Relaxed point defects in YFe2Si3 (P-3m1)

Each is one defect in a periodic cell, named by the atoms that it adds and removes. Nearby atoms may have rearranged, and its site needn't be the most stable one. Unless it was free, the lattice is the bulk crystal's, which may come from another functional.

Ga in place of one Y atom (Fe18GaSi27Y8), relaxed in PBEsol:
54
Lattice="5.7833 -3.339 -6.5804 0 6.678 -6.5804 5.7833 3.339 6.5804" pbc="T T T"
Fe 5.783 1.111 -10.641
Fe 3.853 4.453 -10.641
Fe 7.713 4.453 -10.641
Si 5.783 3.339 -9.809
Si 5.783 1.101 -8.375
Si 3.845 4.458 -8.375
Si 7.722 4.458 -8.375
Y 3.861 -0.009 -6.58
Y 1.923 3.348 -6.58
Y 5.783 3.339 -6.583
Si 5.783 -1.176 -4.773
Si 3.855 2.225 -4.773
Si 7.712 2.225 -4.773
Si 1.873 5.596 -4.773
Si 5.783 5.566 -4.773
Si 9.693 5.596 -4.773
Fe 1.928 1.113 -4.089
Fe 5.783 1.108 -4.091
Fe 9.639 1.113 -4.089
Fe 3.851 4.455 -4.091
Fe 7.716 4.455 -4.091
Fe 5.783 7.791 -4.089
Si 3.859 0.006 -3.29
Si 7.708 0.006 -3.29
Si 1.935 3.339 -3.29
Si 5.783 3.339 -3.29
Si 9.632 3.339 -3.29
Si 3.859 6.672 -3.29
Si 7.708 6.672 -3.29
Fe 5.783 -1.113 -2.492
Fe 3.851 2.223 -2.489
Fe 7.716 2.223 -2.489
Fe 1.928 5.565 -2.492
Fe 5.783 5.57 -2.489
Fe 9.639 5.565 -2.492
Si 1.873 1.081 -1.807
Si 5.783 1.112 -1.807
Si 9.693 1.081 -1.807
Si 3.855 4.453 -1.807
Si 7.712 4.453 -1.807
Si 5.783 7.854 -1.807
Ga 0 0 0
Y 3.845 0 0
Y 7.721 0 0
Y 1.923 3.33 0
Y 5.783 3.339 0.003
Y 3.861 6.687 0
Si 3.845 2.22 1.795
Si 7.722 2.22 1.795
Si 5.783 5.577 1.795
Si 5.783 3.339 3.228
Fe 3.853 2.225 4.06
Fe 7.713 2.225 4.06
Fe 5.783 5.567 4.06

Ga in place of one Fe atom (Fe17GaSi27Y9), relaxed in PBEsol:
54
Lattice="5.7833 -3.339 -6.5804 0 6.678 -6.5804 5.7833 3.339 6.5804" pbc="T T T"
Fe 5.783 1.1 -10.685
Fe 3.822 4.433 -10.702
Fe 7.745 4.433 -10.702
Si 5.783 3.345 -9.979
Si 5.783 1.091 -8.419
Si 3.772 4.404 -8.409
Si 7.794 4.404 -8.409
Ga 5.783 5.565 -7.9
Y 5.783 -3.311 -6.586
Y 3.88 -0.014 -6.586
Y 7.687 -0.014 -6.586
Y 5.783 3.199 -6.541
Si 5.783 5.565 -4.86
Si 3.812 2.227 -4.793
Si 7.754 2.227 -4.793
Si 1.907 5.527 -4.793
Si 9.659 5.527 -4.793
Si 5.783 -1.113 -4.642
Fe 1.917 1.119 -4.105
Fe 9.65 1.119 -4.105
Fe 5.783 1.152 -4.122
Fe 3.856 4.452 -4.101
Fe 7.711 4.452 -4.101
Fe 5.783 7.79 -4.101
Si 3.861 -0.003 -3.399
Si 7.706 -0.003 -3.399
Si 1.93 3.34 -3.291
Si 9.636 3.34 -3.291
Si 5.783 3.364 -3.329
Si 3.877 6.665 -3.329
Si 7.689 6.665 -3.329
Fe 3.859 2.201 -2.522
Fe 7.708 2.201 -2.522
Fe 1.908 5.581 -2.522
Fe 5.783 5.565 -2.528
Fe 9.659 5.581 -2.522
Si 1.909 1.124 -1.839
Si 9.658 1.124 -1.839
Si 5.783 1.209 -1.828
Si 3.838 4.442 -1.839
Si 7.728 4.442 -1.839
Si 5.783 7.811 -1.839
Y 3.735 0.07 0.04
Y 7.832 0.07 0.04
Y 5.783 3.395 -0.021
Y 3.904 6.65 -0.021
Y 7.663 6.65 -0.021
Si 3.878 2.263 1.788
Si 7.688 2.263 1.788
Si 5.783 5.565 1.794
Si 5.783 3.336 3.289
Fe 3.832 2.236 4.058
Fe 7.735 2.236 4.058
Fe 5.783 5.565 4.062

Ga in place of one Si atom (Fe18GaSi26Y9), relaxed in PBEsol:
54
Lattice="5.7833 -3.339 -6.5804 0 6.678 -6.5804 5.7833 3.339 6.5804" pbc="T T T"
Fe 5.788 1.07 -10.686
Fe 3.82 4.478 -10.686
Fe 7.755 4.477 -10.686
Ga 5.788 3.341 -9.868
Si 5.788 1.104 -8.398
Si 3.85 4.46 -8.398
Si 7.726 4.46 -8.398
Y 3.857 0.003 -6.579
Y 1.931 3.339 -6.579
Y 5.788 3.341 -6.579
Si 5.788 -1.099 -4.759
Si 3.858 2.228 -4.772
Si 7.718 2.228 -4.772
Si 1.942 5.562 -4.759
Si 5.788 5.57 -4.772
Si 9.634 5.562 -4.759
Fe 1.933 1.116 -4.081
Fe 5.788 1.123 -4.09
Fe 9.643 1.116 -4.082
Fe 3.866 4.451 -4.09
Fe 7.709 4.451 -4.09
Fe 5.788 7.793 -4.082
Si 3.857 0.009 -3.289
Si 7.719 0.008 -3.288
Si 1.936 3.336 -3.289
Si 5.788 3.342 -3.294
Si 9.64 3.336 -3.288
Si 3.867 6.681 -3.288
Si 7.709 6.681 -3.288
Fe 5.788 -1.064 -2.471
Fe 3.86 2.228 -2.495
Fe 7.716 2.229 -2.496
Fe 1.973 5.544 -2.471
Fe 9.603 5.544 -2.471
Fe 5.788 5.568 -2.496
Si 1.935 1.117 -1.805
Si 5.788 1.13 -1.807
Si 9.641 1.117 -1.805
Si 3.873 4.448 -1.807
Si 7.704 4.448 -1.808
Si 5.788 7.791 -1.805
Y 0.005 0.003 0.001
Y 3.862 0.005 0.002
Y 7.714 0.005 0.002
Y 1.935 3.342 0.002
Y 5.788 3.342 0.002
Y 3.862 6.678 0.002
Si 3.872 2.235 1.811
Si 7.704 2.236 1.811
Si 5.788 5.554 1.811
Si 5.788 3.341 3.299
Fe 3.866 2.232 4.093
Fe 7.709 2.232 4.093
Fe 5.788 5.56 4.093
